Relaxed structures: Re(0001) on LaAlO3(11−20) (rhombohedral perovskite structure)

The metal film is strained to fit the substrate, and the learned potential PET-MAD placed it. DFT then relaxed the substrate's upper half and the film's two nearest planes, with the rest of the film rigid.

The substrate's slab alone (16 Al, 16 La and 48 O atoms), relaxed in r2SCAN+rVV10:
80
Lattice="-0.0136 5.3435 0 -15.1275 0 0 0 0 29.6433" pbc="T T F"
O -11.37 1.671 5.5
O -3.806 1.671 5.5
O -15.117 3.668 5.5
O -7.553 3.668 5.5
La -9.462 2.67 6.418
La -1.898 2.67 6.418
O -9.469 5.341 6.412
O -1.905 5.341 6.412
La -13.243 2.669 6.457
La -5.68 2.669 6.457
O -13.251 5.342 6.539
O -5.687 5.342 6.539
Al -11.328 0.216 6.594
Al -3.764 0.216 6.594
Al -7.596 5.124 6.594
Al -0.032 5.124 6.594
O -7.62 1.429 7.616
O -0.057 1.429 7.616
O -11.304 3.911 7.615
O -3.74 3.911 7.615
O -11.282 1.197 8.091
O -3.719 1.197 8.091
O -7.641 4.144 8.091
O -0.078 4.144 8.091
O -13.244 2.671 9.063
O -5.68 2.671 9.063
Al -15.122 2.665 9.187
Al -11.365 2.677 9.187
Al -7.558 2.665 9.187
Al -3.802 2.677 9.187
La -13.25 5.342 9.209
La -9.468 5.342 9.22
La -5.687 5.342 9.209
La -1.904 5.342 9.22
O -9.462 2.671 9.293
O -1.898 2.671 9.293
O -15.025 1.261 10.464
O -7.461 1.261 10.464
O -11.462 4.082 10.464
O -3.898 4.082 10.464
O -11.455 1.411 10.614
O -3.891 1.411 10.614
O -15.032 3.933 10.614
O -7.468 3.933 10.614
O -9.469 5.343 11.786
O -1.905 5.343 11.786
Al -11.359 0.005 11.891
Al -3.795 0.005 11.891
La -13.243 2.671 11.869
La -9.462 2.671 11.858
La -5.68 2.671 11.869
La -1.899 2.671 11.858
Al -15.129 5.337 11.891
Al -7.565 5.337 11.891
O -13.237 0 12.015
O -5.673 0 12.015
O -7.634 1.473 12.986
O -0.071 1.473 12.986
O -11.29 3.869 12.986
O -3.726 3.869 12.986
O -11.297 1.239 13.462
O -3.733 1.239 13.462
O -7.626 4.102 13.463
O -0.062 4.102 13.463
Al -7.589 2.452 14.483
Al -0.025 2.452 14.483
O -13.244 2.67 14.538
O -5.68 2.67 14.538
Al -11.335 2.888 14.483
Al -3.771 2.888 14.483
La -13.251 5.342 14.621
La -5.687 5.342 14.621
O -9.462 2.671 14.664
O -1.898 2.671 14.664
La -9.469 5.341 14.659
La -1.905 5.341 14.659
O -15.111 0.997 15.577
O -7.547 0.997 15.577
O -11.377 4.343 15.577
O -3.814 4.343 15.577

The strained film alone (48 Re atoms), relaxed in r2SCAN+rVV10:
48
Lattice="-0.0136 5.3435 0 -15.1275 0 0 0 0 29.6433" pbc="T T F"
Re -14.422 1.227 17.871
Re -9.38 1.227 17.871
Re -4.337 1.227 17.871
Re -11.904 2.563 17.871
Re -6.862 2.563 17.871
Re -1.82 2.563 17.871
Re -14.429 3.899 17.871
Re -9.387 3.899 17.871
Re -4.344 3.899 17.871
Re -11.911 5.235 17.871
Re -6.869 5.235 17.871
Re -1.826 5.235 17.871
Re -11.024 1.228 19.949
Re -5.982 1.228 19.949
Re -0.94 1.228 19.949
Re -13.549 2.564 19.949
Re -8.507 2.564 19.949
Re -3.464 2.564 19.949
Re -11.031 3.9 19.949
Re -5.989 3.9 19.949
Re -0.946 3.9 19.949
Re -13.556 5.236 19.949
Re -8.514 5.236 19.949
Re -3.471 5.236 19.949
Re -14.426 1.227 22.22
Re -9.384 1.227 22.22
Re -4.341 1.227 22.22
Re -11.908 2.563 22.22
Re -6.866 2.563 22.22
Re -1.823 2.563 22.22
Re -14.433 3.899 22.22
Re -9.39 3.899 22.22
Re -4.348 3.899 22.22
Re -11.915 5.235 22.22
Re -6.873 5.235 22.22
Re -1.83 5.235 22.22
Re -11.064 1.227 24.445
Re -6.022 1.227 24.445
Re -0.98 1.227 24.445
Re -13.589 2.563 24.445
Re -8.547 2.563 24.445
Re -3.504 2.563 24.445
Re -11.071 3.899 24.445
Re -6.029 3.899 24.445
Re -0.986 3.899 24.445
Re -13.596 5.235 24.445
Re -8.554 5.235 24.445
Re -3.511 5.235 24.445
